Relaxed crystal structures

CaMnPH (P4/nmm), relaxed in r2SCAN:
{"group": "P4/nmm", "origin": 2, "cell": {"a": 3.91, "c": 8.257}, "sites": [["Ca", "2c", 0.25, 0.25, 0.3529], ["Mn", "2a", 0.75, 0.25, 0], ["P", "2c", 0.25, 0.25, 0.8276], ["H", "2b", 0.75, 0.25, 0.5]]}

K2Mn2AsP (P4mm), relaxed in r2SCAN:
{"group": "P4mm", "cell": {"a": 4.284, "c": 7.767}, "sites": [["K", "1a", 0, 0, 0.367], ["K", "1b", 0.5, 0.5, 0.6618], ["Mn", "2c", 0.5, 0, 0.0074], ["P", "1a", 0, 0, 0.8381], ["As", "1b", 0.5, 0.5, 0.1951]]}

K2Mn2SbP (P4mm), relaxed in r2SCAN:
{"group": "P4mm", "cell": {"a": 4.424, "c": 8.001}, "sites": [["K", "1a", 0, 0, 0.405], ["K", "1b", 0.5, 0.5, 0.6992], ["Mn", "2c", 0.5, 0, 0.0264], ["P", "1a", 0, 0, 0.8685], ["Sb", "1b", 0.5, 0.5, 0.233]]}

BaMnZnP2 (I-4m2), relaxed in r2SCANh:
{"group": "I-4m2", "cell": {"a": 4.038, "c": 13.246}, "sites": [["Ba", "2a", 0, 0, 0], ["Mn", "2c", 0, 0.5, 0.25], ["Zn", "2d", 0, 0.5, 0.75], ["P", "4e", 0, 0, 0.3576]]}

CaMnCdP2 (P3m1), relaxed in r2SCAN:
{"group": "P3m1", "cell": {"a": 4.195, "c": 6.942}, "sites": [["Ca", "1a", 0, 0, 0], ["Mn", "1b", "1/3", "2/3", 0.6346], ["Cd", "1c", "2/3", "1/3", 0.369], ["P", "1b", "1/3", "2/3", 0.251], ["P", "1c", "2/3", "1/3", 0.7483]]}
